Relaxed structures: Im-3m Nb(111) on P63/mmc Lu(0001)

4 cells of Nb(111) on 7 of Lu(0001), with [01-1] along [5-4-10]; the film is strained by −0.6% and −0.6% in the plane and +1.3% along its normal. The learned potential PET-MAD placed the film on the substrate, for up to three pairs of terminations. DFT then relaxed up to 6 Å on each side of the interface, with the rest of the substrate held and the rest of the film rigid, and the same atoms of each slab alone.

The interface (Lu35Nb52), relaxed in r2SCAN+rVV10:
87
Lattice="-1.7499 9.0928 0 -6.9997 -6.0619 0 0 0 38.4" pbc="T T F"
Lu -7.003 -2.031 7.371
Lu -3.503 -2.031 7.371
Lu -5.253 1 7.371
Lu -1.753 1 7.371
Lu -7.003 4.031 7.371
Lu -3.503 4.031 7.371
Lu -1.753 7.061 7.371
Lu -7.002 -4.041 9.996
Lu -5.252 -1.01 9.996
Lu -1.752 -1.01 9.996
Lu -7.002 2.021 9.996
Lu -3.502 2.021 9.996
Lu -5.252 5.052 9.996
Lu -1.752 5.052 9.996
Lu -7 -2.021 12.71
Lu -3.5 -2.021 12.71
Lu -5.25 1.01 12.71
Lu -1.75 1.01 12.71
Lu -7 4.041 12.71
Lu -3.5 4.041 12.71
Lu -1.75 7.072 12.71
Lu -5.262 -0.983 15.32
Lu -1.762 -1.017 15.322
Lu -3.477 2.035 15.319
Lu -1.749 5.075 15.37
Lu -5.201 4.957 15.54
Lu -6.941 -3.937 15.559
Lu -7.115 2.042 15.551
Lu -3.67 -2.029 18.003
Lu -1.685 0.877 18.006
Lu -5.181 1.168 18.014
Lu -6.872 -1.503 18.211
Lu -3.118 3.687 18.198
Lu -2.269 6.948 18.234
Lu -7.014 4.043 18.579
Nb -7.261 -3.283 20.242
Nb -4.47 4.875 20.245
Nb -3.492 0.005 20.262
Nb -7.525 1.429 20.267
Nb -4.518 -2.577 20.914
Nb -0.756 0.383 20.922
Nb -5.194 2.157 20.927
Nb -1.763 5.058 20.86
Nb -6.105 -0.58 21.752
Nb -2.671 2.562 21.763
Nb -3.447 7.117 21.758
Nb -6.992 4.041 21.892
Nb -7.075 -3.089 22.92
Nb -3.499 -0.008 22.855
Nb -7.799 1.478 22.917
Nb -4.384 4.627 22.913
Nb -4.437 -2.521 23.785
Nb -0.875 0.451 23.797
Nb -5.227 2.027 23.779
Nb -1.761 5.025 23.792
Nb -6.137 -0.541 24.766
Nb -2.653 2.513 24.775
Nb -7.011 4.02 24.803
Nb -3.506 7.072 24.775
Nb -7.028 -3.076 25.728
Nb -3.528 -0.045 25.728
Nb -7.903 1.471 25.728
Nb -4.403 4.502 25.728
Nb -4.404 -2.572 26.677
Nb -0.904 0.459 26.677
Nb -5.279 1.975 26.677
Nb -1.779 5.005 26.677
Nb -6.155 -0.553 27.648
Nb -2.655 2.478 27.648
Nb -7.03 3.994 27.648
Nb -3.53 7.025 27.648
Nb -7.031 -3.077 28.572
Nb -3.531 -0.046 28.572
Nb -7.906 1.469 28.572
Nb -4.406 4.5 28.572
Nb -4.402 -2.569 29.643
Nb -0.902 0.462 29.643
Nb -5.277 1.977 29.643
Nb -1.777 5.008 29.643
Nb -6.15 -0.548 30.465
Nb -2.65 2.483 30.465
Nb -7.025 3.998 30.465
Nb -3.525 7.029 30.465
Nb -7.031 -3.077 31.172
Nb -3.531 -0.046 31.172
Nb -7.906 1.469 31.172
Nb -4.406 4.5 31.172

The strained slab of Im-3m Nb(111) alone (Nb52), relaxed in r2SCAN+rVV10:
52
Lattice="-1.7499 9.0928 0 -6.9997 -6.0619 0 0 0 24" pbc="T T F"
Nb -6.987 -2.982 6.593
Nb -3.484 0.046 6.593
Nb -7.859 1.563 6.593
Nb -4.363 4.593 6.593
Nb -4.366 -2.494 7.278
Nb -0.866 0.536 7.278
Nb -5.24 2.052 7.278
Nb -1.742 5.083 7.277
Nb -6.108 -0.454 8.102
Nb -2.609 2.577 8.102
Nb -6.984 4.093 8.102
Nb -3.484 7.123 8.102
Nb -6.989 -2.993 9.184
Nb -3.488 0.037 9.184
Nb -7.863 1.553 9.184
Nb -4.364 4.584 9.184
Nb -4.367 -2.498 10.067
Nb -0.867 0.533 10.067
Nb -5.242 2.048 10.067
Nb -1.743 5.079 10.067
Nb -6.115 -0.473 11.049
Nb -2.615 2.558 11.049
Nb -6.99 4.074 11.049
Nb -3.49 7.104 11.049
Nb -7.003 -3.035 12
Nb -3.503 -0.004 12
Nb -7.877 1.512 12
Nb -4.378 4.543 12
Nb -4.379 -2.531 12.949
Nb -0.879 0.5 12.949
Nb -5.253 2.016 12.949
Nb -1.754 5.046 12.949
Nb -6.13 -0.512 13.92
Nb -2.63 2.519 13.92
Nb -7.004 4.035 13.92
Nb -3.505 7.066 13.92
Nb -7.005 -3.036 14.844
Nb -3.506 -0.005 14.844
Nb -7.88 1.51 14.844
Nb -4.381 4.541 14.844
Nb -4.377 -2.528 15.915
Nb -0.877 0.503 15.915
Nb -5.252 2.018 15.915
Nb -1.752 5.049 15.915
Nb -6.125 -0.507 16.737
Nb -2.625 2.523 16.737
Nb -7 4.039 16.737
Nb -3.5 7.07 16.737
Nb -7.006 -3.036 17.444
Nb -3.506 -0.005 17.444
Nb -7.881 1.51 17.444
Nb -4.381 4.541 17.444
